Relaxed surfaces of SrNiO2 (Pnma)

Miller indices refer to the conventional cell with roughly a = 5.0 Å, b = 5.6 Å, c = 8.3 Å. A slab's termination, or an adsorbate's site, needn't be the most stable one. Unless it was free, the lattice is the bulk crystal's, which may come from another functional.

A (001) slab (8 Ni, 16 O and 8 Sr atoms), relaxed in r2SCAN:
32
Lattice="5.0212 0 0 0 5.6465 0 0 0 30.4386" pbc="T T F"
Sr 1.616 1.412 7.855
O 3.34 2.971 8.413
O 3.34 5.498 8.413
Ni 4.604 4.235 8.91
Ni 2.107 4.235 8.977
O 0.839 2.979 9.549
O 0.839 5.491 9.549
Sr 4.081 1.412 10.287
Sr 0.938 4.235 11.837
O 4.154 0.165 12.547
O 4.154 2.659 12.547
Ni 2.885 1.412 13.116
Ni 0.376 1.412 13.168
O 1.642 0.165 13.736
O 1.642 2.658 13.736
Sr 3.453 4.235 14.418
Sr 1.568 1.412 16.021
O 3.38 2.988 16.703
O 3.38 5.481 16.703
Ni 2.137 4.235 17.322
Ni 4.646 4.235 17.271
O 0.867 2.988 17.892
O 0.867 5.482 17.892
Sr 4.083 1.412 18.602
Sr 0.94 4.235 20.151
O 4.183 0.156 20.889
O 4.183 2.667 20.889
Ni 0.417 1.412 21.529
Ni 2.914 1.412 21.462
O 1.681 0.148 22.025
O 1.681 2.675 22.025
Sr 3.405 4.235 22.583

A (111) slab (16 Ni, 32 O and 16 Sr atoms), relaxed in r2SCAN:
64
Lattice="7.5562 0 0 3.3367 9.1274 0 0 0 29.2582" pbc="T T F"
O 6.79 3.327 7.836
Ni 5.151 3.772 8.204
O 3.352 4.222 8.438
Sr 8.551 4.706 8.61
O 7.666 7.229 9.029
Ni 9.457 7.687 9.229
O 3.547 8.366 9.228
Sr 5.902 9.05 9.388
Sr 6.866 1.647 9.552
O 1.605 2.365 9.633
Ni 3.371 2.901 9.757
O 5.113 3.491 9.971
Sr 4.267 5.954 10.021
O 9.428 6.455 10.529
Ni 7.677 6.924 10.874
O 3.439 1.592 11.114
O 5.919 7.444 11.24
Ni 1.691 2.14 11.48
O 7.467 2.584 11.837
Sr 5.09 3.097 12.389
O 4.222 5.584 12.481
Ni 5.989 6.178 12.626
O 7.767 6.718 12.738
Sr 10.125 7.492 12.801
Sr 6.762 9.123 13.03
O 5.794 0.745 13.076
Ni 7.572 1.306 13.185
O 1.779 1.909 13.337
Sr 8.455 4.363 13.448
O 6.082 4.896 13.98
Ni 4.307 5.355 14.331
O 0.102 0.048 14.568
O 2.546 5.866 14.69
Ni 5.897 0.56 14.927
O 4.123 1.019 15.278
Sr 1.749 1.551 15.81
O 8.425 4.006 15.922
Ni 2.633 4.609 16.074
O 4.411 5.169 16.182
Sr 6.779 5.919 16.228
Sr 3.417 7.55 16.457
O 5.774 8.325 16.52
Ni 7.552 8.865 16.632
O 5.982 0.331 16.777
Sr 5.114 2.818 16.869
O 2.737 3.331 17.421
Ni 8.514 3.774 17.778
O 7.623 7.599 18.019
O 6.765 4.322 18.144
Ni 5.864 8.118 18.384
O 4.114 8.587 18.73
Sr 9.274 9.088 19.237
O 5.091 2.424 19.287
Ni 6.833 3.013 19.501
O 8.599 3.55 19.626
Sr 3.339 4.268 19.706
Sr 7.639 5.992 19.87
O 9.994 6.677 20.03
Ni 4.084 7.355 20.029
O 5.875 7.814 20.23
Sr 1.653 1.208 20.649
O 6.852 1.693 20.82
Ni 5.054 2.143 21.054
O 3.414 2.587 21.422

A (112) slab (16 Ni, 32 O and 16 Sr atoms), relaxed in r2SCAN:
64
Lattice="7.5562 0 0 -0.8828 11.2048 0 0 0 26.218" pbc="T T F"
O 6.781 9.702 7.784
Ni 1.009 9.96 7.922
O 2.602 3.577 8.142
O 2.741 10.496 8.058
Sr 3.287 8.138 8.302
Ni 0.955 3.86 8.623
Sr 5.033 11.156 8.563
O 6.705 4.195 8.972
O 1.045 8.563 9.017
Sr 2.647 1.406 9.24
Ni 6.802 8.75 9.384
Sr 4.368 4.485 9.454
O 4.952 2.078 9.59
O 4.99 9.006 9.823
Ni 6.732 2.558 9.864
O 0.917 3.055 10.219
O 3.336 6.819 10.353
Ni 5.097 7.359 10.718
O 6.783 0.925 10.792
Sr 0.021 5.408 11
O 6.856 7.864 11.051
Ni 5.027 1.311 11.281
Sr 1.654 8.558 11.427
O 5.199 5.728 11.612
O 3.239 1.618 11.726
Ni 3.431 6.035 12.07
Sr 5.871 10.021 12.101
Sr 0.879 1.964 12.427
O 0.668 10.718 12.439
O 1.676 6.417 12.611
Ni 3.337 0.008 12.659
O 5.1 0.531 12.973
O 0.002 4.288 13.245
Ni 1.765 4.81 13.559
O 2.543 9.606 13.607
Sr 4.223 2.854 13.791
O 3.551 5.305 13.779
Sr 5.905 6.002 14.117
Ni 0.789 9.988 14.148
O 1.863 3.2 14.492
O 6.577 10.295 14.606
Sr 2.566 7.465 14.791
Ni 0.075 3.508 14.937
O 4.919 8.159 15.167
Sr 4.199 10.615 15.218
O 5.875 3.893 15.426
Ni 6.679 8.664 15.5
O 0.884 9.204 15.865
O 4.185 1.763 15.999
Ni 5.926 2.261 16.354
O 6.785 7.017 16.395
O 0.15 2.74 16.628
Sr 0.734 0.333 16.764
Ni 4.974 7.273 16.834
Sr 2.455 3.412 16.978
O 5.953 0.623 17.246
O 3.174 7.46 17.201
Ni 4.148 0.958 17.595
Sr 6.743 4.867 17.655
Sr 0.932 7.885 17.916
O 2.5 1.241 18.076
O 1.478 5.527 18.16
Ni 3.21 6.063 18.296
O 4.995 6.321 18.434
